Relaxed surfaces of BaMg9Pt2 (I41/amd)

Miller indices refer to the conventional cell with roughly a = 11.8 Å, c = 7.8 Å. A slab's termination, or an adsorbate's site, needn't be the most stable one. Unless it was free, the lattice is the bulk crystal's, which may come from another functional.

A (101) slab (4 Ba, 36 Mg and 8 Pt atoms), relaxed in RPBE with the first 22 atoms held:
48
Lattice="9.323 0 0 1.6587 9.1742 0 0 0 28.1167" pbc="T T F"
Mg 1.17 2.946 11.029
Mg 8.598 5.214 11.029
Mg 2.331 5.841 11.185
Pt 3.832 3.201 12.006
Pt 4.661 7.789 12.006
Pt 9.323 7.789 12.006
Mg 5.334 0.561 12.828
Mg 8.39 1.189 12.984
Mg 6.494 3.457 12.984
Mg 2.277 1.111 13.168
Mg 6.99 6.631 13.168
Mg 4.223 5.497 13.646
Mg 2.328 7.765 13.646
Ba 9.995 4.456 14.47
Mg 4.173 2.695 14.792
Mg 8.885 8.214 14.792
Pt 6.835 1.816 15.292
Mg 0.174 0.937 15.791
Mg 6.444 4.592 15.791
Ba 5.334 8.35 16.113
Mg 3.677 5.041 16.937
Mg 1.782 7.309 16.937
Ba 4.113 7.33 7.985
Mg 1.196 2.037 8.145
Mg 7.708 5.402 8.145
Pt 0.892 4.64 8.985
Mg 3.479 3.767 9.149
Mg 9.816 7.341 9.149
Ba 7.023 1.973 9.512
Mg 3.472 0.94 10.379
Mg 7.034 7.837 10.379
Mg 5.39 5.287 10.823
Mg 2.329 8.95 10.823
Mg 2.155 2.503 17.364
Mg 8.337 6.263 17.364
Mg 8.387 3.112 17.595
Mg 7.272 0.229 17.727
Mg 5.351 2.528 17.727
Pt 0.714 0.314 18.466
Pt 5.927 5.234 18.466
Pt 1.242 4.932 18.596
Mg 3.836 7.099 19.219
Mg 3.217 0.77 19.6
Mg 6.821 7.615 19.6
Mg 3.683 4.102 19.762
Mg 10.183 7.482 19.762
Mg 0.793 2.539 20.032
Mg 8.13 4.915 20.032

A (101) slab (4 Ba, 36 Mg and 8 Pt atoms), relaxed in RPBE with the first 31 atoms held:
48
Lattice="9.323 0 0 1.6587 9.1742 0 0 0 28.1167" pbc="T T F"
Ba 4.113 7.33 6.735
Mg 1.196 2.037 6.895
Mg 7.708 5.402 6.895
Pt 0.892 4.64 7.735
Mg 3.479 3.767 7.899
Mg 9.816 7.341 7.899
Ba 7.023 1.973 8.262
Mg 3.472 0.94 9.129
Mg 7.034 7.837 9.129
Mg 5.39 5.287 9.573
Mg 2.329 8.95 9.573
Mg 1.17 2.946 9.779
Mg 8.598 5.214 9.779
Mg 2.331 5.841 9.935
Pt 3.832 3.201 10.756
Pt 4.661 7.789 10.756
Pt 9.323 7.789 10.756
Mg 5.334 0.561 11.578
Mg 8.39 1.189 11.734
Mg 6.494 3.457 11.734
Mg 2.277 1.111 11.918
Mg 6.99 6.631 11.918
Mg 4.223 5.497 12.396
Mg 2.328 7.765 12.396
Ba 9.995 4.456 13.22
Mg 4.173 2.695 13.542
Mg 8.885 8.214 13.542
Pt 6.835 1.816 14.042
Mg 0.174 0.937 14.541
Mg 6.444 4.592 14.541
Ba 5.334 8.35 14.863
Mg 3.608 5.021 15.571
Mg 1.751 7.244 15.571
Mg 2.156 2.468 16.093
Mg 8.303 6.269 16.093
Mg 8.378 3.105 16.285
Mg 7.278 0.222 16.477
Mg 5.346 2.535 16.477
Pt 0.721 0.245 17.174
Pt 5.86 5.253 17.174
Pt 1.174 4.875 17.268
Mg 3.822 7.087 17.897
Mg 3.204 0.758 18.342
Mg 6.807 7.605 18.342
Mg 3.609 4.113 18.443
Mg 10.18 7.406 18.443
Mg 0.731 2.481 18.723
Mg 8.062 4.865 18.723

A (101) slab (4 Ba, 36 Mg and 8 Pt atoms), relaxed in RPBE with the first 34 atoms held:
48
Lattice="9.323 0 0 1.6587 9.1742 0 0 0 28.1167" pbc="T T F"
Mg 0.793 2.539 6.834
Mg 8.13 4.915 6.834
Mg 3.683 4.102 7.104
Mg 10.183 7.482 7.104
Mg 3.217 0.77 7.266
Mg 6.821 7.615 7.266
Mg 3.836 7.099 7.648
Pt 1.242 4.932 8.27
Pt 0.714 0.314 8.401
Pt 5.927 5.234 8.401
Mg 7.272 0.229 9.14
Mg 5.351 2.528 9.14
Mg 8.387 3.112 9.271
Mg 2.155 2.503 9.503
Mg 8.337 6.263 9.503
Mg 3.677 5.041 9.93
Mg 1.782 7.309 9.93
Ba 5.334 8.35 10.754
Mg 0.174 0.937 11.076
Mg 6.444 4.592 11.076
Pt 6.835 1.816 11.575
Mg 4.173 2.695 12.074
Mg 8.885 8.214 12.074
Ba 9.995 4.456 12.396
Mg 4.223 5.497 13.22
Mg 2.328 7.765 13.22
Mg 2.277 1.111 13.699
Mg 6.99 6.631 13.699
Mg 8.39 1.189 13.882
Mg 6.494 3.457 13.882
Mg 5.334 0.561 14.039
Pt 3.832 3.201 14.86
Pt 4.661 7.789 14.86
Pt 9.323 7.789 14.86
Mg 1.174 2.938 15.736
Mg 8.591 5.22 15.736
Mg 2.353 5.86 15.681
Mg 5.389 5.284 16.042
Mg 2.327 8.95 16.042
Mg 3.474 0.943 16.482
Mg 7.036 7.838 16.482
Ba 7.027 1.977 17.331
Mg 3.458 3.77 17.701
Mg 9.816 7.319 17.701
Pt 0.856 4.609 17.809
Mg 1.186 2.021 18.658
Mg 7.69 5.394 18.658
Ba 4.14 7.353 18.853

A (101) slab with H added as an adsorbate (4 Ba, 1 H, 36 Mg and 8 Pt atoms), relaxed in RPBE with the first 31 atoms held:
49
Lattice="9.323 0 0 1.6587 9.1742 0 0 0 28.1167" pbc="T T F"
Ba 4.113 7.33 6.735
Mg 1.196 2.037 6.895
Mg 7.708 5.402 6.895
Pt 0.892 4.64 7.735
Mg 3.479 3.767 7.899
Mg 9.816 7.341 7.899
Ba 7.023 1.973 8.262
Mg 3.472 0.94 9.129
Mg 7.034 7.837 9.129
Mg 5.39 5.287 9.573
Mg 2.329 8.95 9.573
Mg 1.17 2.946 9.779
Mg 8.598 5.214 9.779
Mg 2.331 5.841 9.935
Pt 3.832 3.201 10.756
Pt 4.661 7.789 10.756
Pt 9.323 7.789 10.756
Mg 5.334 0.561 11.578
Mg 8.39 1.189 11.734
Mg 6.494 3.457 11.734
Mg 2.277 1.111 11.918
Mg 6.99 6.631 11.918
Mg 4.223 5.497 12.396
Mg 2.328 7.765 12.396
Ba 9.995 4.456 13.22
Mg 4.173 2.695 13.542
Mg 8.885 8.214 13.542
Pt 6.835 1.816 14.042
Mg 0.174 0.937 14.541
Mg 6.444 4.592 14.541
Ba 5.334 8.35 14.863
Mg 3.61 5.01 15.576
Mg 1.74 7.248 15.576
Mg 2.102 2.467 16.178
Mg 8.292 6.216 16.178
Mg 8.373 3.1 16.259
Mg 7.272 0.218 16.507
Mg 5.341 2.53 16.507
Pt 0.685 0.254 17.196
Pt 1.193 4.891 17.185
Pt 5.862 5.216 17.196
Mg 3.797 7.067 17.868
Mg 3.139 0.742 18.376
Mg 6.78 7.544 18.376
Mg 3.555 4.119 18.452
Mg 10.176 7.353 18.452
Mg 0.581 2.457 18.853
Mg 8.012 4.722 18.853
H 8.601 3.291 19.96

A (101) slab with H added as an adsorbate (4 Ba, 1 H, 36 Mg and 8 Pt atoms), relaxed in RPBE with the first 34 atoms held:
49
Lattice="9.323 0 0 1.6587 9.1742 0 0 0 28.1167" pbc="T T F"
Mg 0.793 2.539 6.834
Mg 8.13 4.915 6.834
Mg 3.683 4.102 7.104
Mg 10.183 7.482 7.104
Mg 3.217 0.77 7.266
Mg 6.821 7.615 7.266
Mg 3.836 7.099 7.648
Pt 1.242 4.932 8.27
Pt 0.714 0.314 8.401
Pt 5.927 5.234 8.401
Mg 7.272 0.229 9.14
Mg 5.351 2.528 9.14
Mg 8.387 3.112 9.271
Mg 2.155 2.503 9.503
Mg 8.337 6.263 9.503
Mg 3.677 5.041 9.93
Mg 1.782 7.309 9.93
Ba 5.334 8.35 10.754
Mg 0.174 0.937 11.076
Mg 6.444 4.592 11.076
Pt 6.835 1.816 11.575
Mg 4.173 2.695 12.074
Mg 8.885 8.214 12.074
Ba 9.995 4.456 12.396
Mg 4.223 5.497 13.22
Mg 2.328 7.765 13.22
Mg 2.277 1.111 13.699
Mg 6.99 6.631 13.699
Mg 8.39 1.189 13.882
Mg 6.494 3.457 13.882
Mg 5.334 0.561 14.039
Pt 3.832 3.201 14.86
Pt 4.661 7.789 14.86
Pt 9.323 7.789 14.86
Mg 1.175 2.933 15.745
Mg 8.586 5.221 15.745
Mg 2.359 5.865 15.679
Mg 5.384 5.281 16.058
Mg 2.322 8.946 16.058
Mg 3.469 0.963 16.458
Mg 7.056 7.83 16.458
Ba 6.938 1.902 17.322
Mg 3.424 3.828 17.748
Mg 9.867 7.275 17.748
H 4.737 0.063 17.784
Pt 10.148 4.584 17.81
Mg 1.099 2.034 18.671
Mg 7.688 5.307 18.671
Ba 4.343 7.523 18.805

A (101) slab with H added as an adsorbate (4 Ba, 1 H, 36 Mg and 8 Pt atoms), relaxed in RPBE with the first 34 atoms held:
49
Lattice="9.323 0 0 1.6587 9.1742 0 0 0 28.1167" pbc="T T F"
Mg 0.793 2.539 6.834
Mg 8.13 4.915 6.834
Mg 3.683 4.102 7.104
Mg 10.183 7.482 7.104
Mg 3.217 0.77 7.266
Mg 6.821 7.615 7.266
Mg 3.836 7.099 7.648
Pt 1.242 4.932 8.27
Pt 0.714 0.314 8.401
Pt 5.927 5.234 8.401
Mg 7.272 0.229 9.14
Mg 5.351 2.528 9.14
Mg 8.387 3.112 9.271
Mg 2.155 2.503 9.503
Mg 8.337 6.263 9.503
Mg 3.677 5.041 9.93
Mg 1.782 7.309 9.93
Ba 5.334 8.35 10.754
Mg 0.174 0.937 11.076
Mg 6.444 4.592 11.076
Pt 6.835 1.816 11.575
Mg 4.173 2.695 12.074
Mg 8.885 8.214 12.074
Ba 9.995 4.456 12.396
Mg 4.223 5.497 13.22
Mg 2.328 7.765 13.22
Mg 2.277 1.111 13.699
Mg 6.99 6.631 13.699
Mg 8.39 1.189 13.882
Mg 6.494 3.457 13.882
Mg 5.334 0.561 14.039
Pt 3.832 3.201 14.86
Pt 4.661 7.789 14.86
Pt 9.323 7.789 14.86
Mg 2.342 5.874 15.652
Mg 1.173 2.962 15.767
Mg 8.604 5.228 15.763
Mg 5.394 5.277 16.041
Mg 2.312 8.981 16.043
Mg 3.451 0.932 16.483
Mg 7.009 7.832 16.493
Ba 7.027 1.99 17.304
Mg 3.482 3.736 17.675
Mg 9.755 7.414 17.691
Pt 0.921 4.743 17.918
Mg 7.634 5.381 18.628
Mg 1.133 2.088 18.654
Ba 4.02 7.302 18.848
H 1.407 5.88 19.065

A (101) slab with OH added as an adsorbate (4 Ba, 1 H, 36 Mg, 1 O and 8 Pt atoms), relaxed in RPBE with the first 31 atoms held:
50
Lattice="9.323 0 0 1.6587 9.1742 0 0 0 28.1167" pbc="T T F"
Ba 4.113 7.33 6.735
Mg 1.196 2.037 6.895
Mg 7.708 5.402 6.895
Pt 0.892 4.64 7.735
Mg 3.479 3.767 7.899
Mg 9.816 7.341 7.899
Ba 7.023 1.973 8.262
Mg 3.472 0.94 9.129
Mg 7.034 7.837 9.129
Mg 5.39 5.287 9.573
Mg 2.329 8.95 9.573
Mg 1.17 2.946 9.779
Mg 8.598 5.214 9.779
Mg 2.331 5.841 9.935
Pt 3.832 3.201 10.756
Pt 4.661 7.789 10.756
Pt 9.323 7.789 10.756
Mg 5.334 0.561 11.578
Mg 8.39 1.189 11.734
Mg 6.494 3.457 11.734
Mg 2.277 1.111 11.918
Mg 6.99 6.631 11.918
Mg 4.223 5.497 12.396
Mg 2.328 7.765 12.396
Ba 9.995 4.456 13.22
Mg 4.173 2.695 13.542
Mg 8.885 8.214 13.542
Pt 6.835 1.816 14.042
Mg 0.174 0.937 14.541
Mg 6.444 4.592 14.541
Ba 5.334 8.35 14.863
Mg 3.604 5.012 15.576
Mg 1.741 7.241 15.576
Mg 2.108 2.466 16.163
Mg 8.293 6.223 16.163
Mg 8.385 3.11 16.261
Mg 7.277 0.218 16.496
Mg 5.342 2.535 16.496
Pt 0.708 0.243 17.187
Pt 1.166 4.868 17.216
Pt 5.856 5.241 17.187
Mg 3.813 7.08 17.884
Mg 3.173 0.753 18.355
Mg 3.562 4.127 18.445
Mg 10.186 7.358 18.445
Mg 6.796 7.576 18.355
Mg 0.617 2.438 18.853
Mg 7.999 4.76 18.853
O 8.573 3.268 20.032
H 7.922 2.723 20.497

A (101) slab with OH added as an adsorbate (4 Ba, 1 H, 36 Mg, 1 O and 8 Pt atoms), relaxed in RPBE with the first 31 atoms held:
50
Lattice="9.323 0 0 1.6587 9.1742 0 0 0 28.1167" pbc="T T F"
Ba 4.113 7.33 6.735
Mg 1.196 2.037 6.895
Mg 7.708 5.402 6.895
Pt 0.892 4.64 7.735
Mg 3.479 3.767 7.899
Mg 9.816 7.341 7.899
Ba 7.023 1.973 8.262
Mg 3.472 0.94 9.129
Mg 7.034 7.837 9.129
Mg 5.39 5.287 9.573
Mg 2.329 8.95 9.573
Mg 1.17 2.946 9.779
Mg 8.598 5.214 9.779
Mg 2.331 5.841 9.935
Pt 3.832 3.201 10.756
Pt 4.661 7.789 10.756
Pt 9.323 7.789 10.756
Mg 5.334 0.561 11.578
Mg 8.39 1.189 11.734
Mg 6.494 3.457 11.734
Mg 2.277 1.111 11.918
Mg 6.99 6.631 11.918
Mg 4.223 5.497 12.396
Mg 2.328 7.765 12.396
Ba 9.995 4.456 13.22
Mg 4.173 2.695 13.542
Mg 8.885 8.214 13.542
Pt 6.835 1.816 14.042
Mg 0.174 0.937 14.541
Mg 6.444 4.592 14.541
Ba 5.334 8.35 14.863
Mg 3.607 4.997 15.628
Mg 1.757 7.235 15.574
Mg 2.158 2.446 16.05
Mg 8.297 6.249 16.093
Mg 8.42 3.078 16.32
Mg 5.361 2.524 16.447
Mg 7.28 0.209 16.491
Pt 0.732 0.265 17.17
Pt 1.199 4.863 17.237
Pt 5.857 5.213 17.205
Mg 3.823 7.076 17.911
Mg 6.806 7.572 18.34
Mg 3.22 0.753 18.376
Mg 10.196 7.388 18.433
Mg 3.599 4.08 18.515
Mg 8.094 4.844 18.72
Mg 0.857 2.517 18.771
O 2.83 2.435 19.634
H 2.993 2.349 20.589

A (101) slab with OH added as an adsorbate (4 Ba, 1 H, 36 Mg, 1 O and 8 Pt atoms), relaxed in RPBE with the first 34 atoms held:
50
Lattice="9.323 0 0 1.6587 9.1742 0 0 0 28.1167" pbc="T T F"
Mg 0.793 2.539 6.834
Mg 8.13 4.915 6.834
Mg 3.683 4.102 7.104
Mg 10.183 7.482 7.104
Mg 3.217 0.77 7.266
Mg 6.821 7.615 7.266
Mg 3.836 7.099 7.648
Pt 1.242 4.932 8.27
Pt 0.714 0.314 8.401
Pt 5.927 5.234 8.401
Mg 7.272 0.229 9.14
Mg 5.351 2.528 9.14
Mg 8.387 3.112 9.271
Mg 2.155 2.503 9.503
Mg 8.337 6.263 9.503
Mg 3.677 5.041 9.93
Mg 1.782 7.309 9.93
Ba 5.334 8.35 10.754
Mg 0.174 0.937 11.076
Mg 6.444 4.592 11.076
Pt 6.835 1.816 11.575
Mg 4.173 2.695 12.074
Mg 8.885 8.214 12.074
Ba 9.995 4.456 12.396
Mg 4.223 5.497 13.22
Mg 2.328 7.765 13.22
Mg 2.277 1.111 13.699
Mg 6.99 6.631 13.699
Mg 8.39 1.189 13.882
Mg 6.494 3.457 13.882
Mg 5.334 0.561 14.039
Pt 3.832 3.201 14.86
Pt 4.661 7.789 14.86
Pt 9.323 7.789 14.86
Mg 2.342 5.837 15.675
Mg 1.168 2.88 15.826
Mg 8.585 5.198 15.75
Mg 5.378 5.302 16.057
Mg 2.327 8.929 16.054
Mg 3.485 0.952 16.452
Mg 7.021 7.839 16.502
Ba 7.04 1.97 17.321
Mg 3.451 3.804 17.713
Mg 9.802 7.265 17.673
Pt 0.832 4.559 17.852
Mg 7.673 5.377 18.681
Mg 1.271 2.008 18.843
Ba 4.055 7.572 19.079
O 1.663 0.603 20.196
H 1.832 0.882 21.109
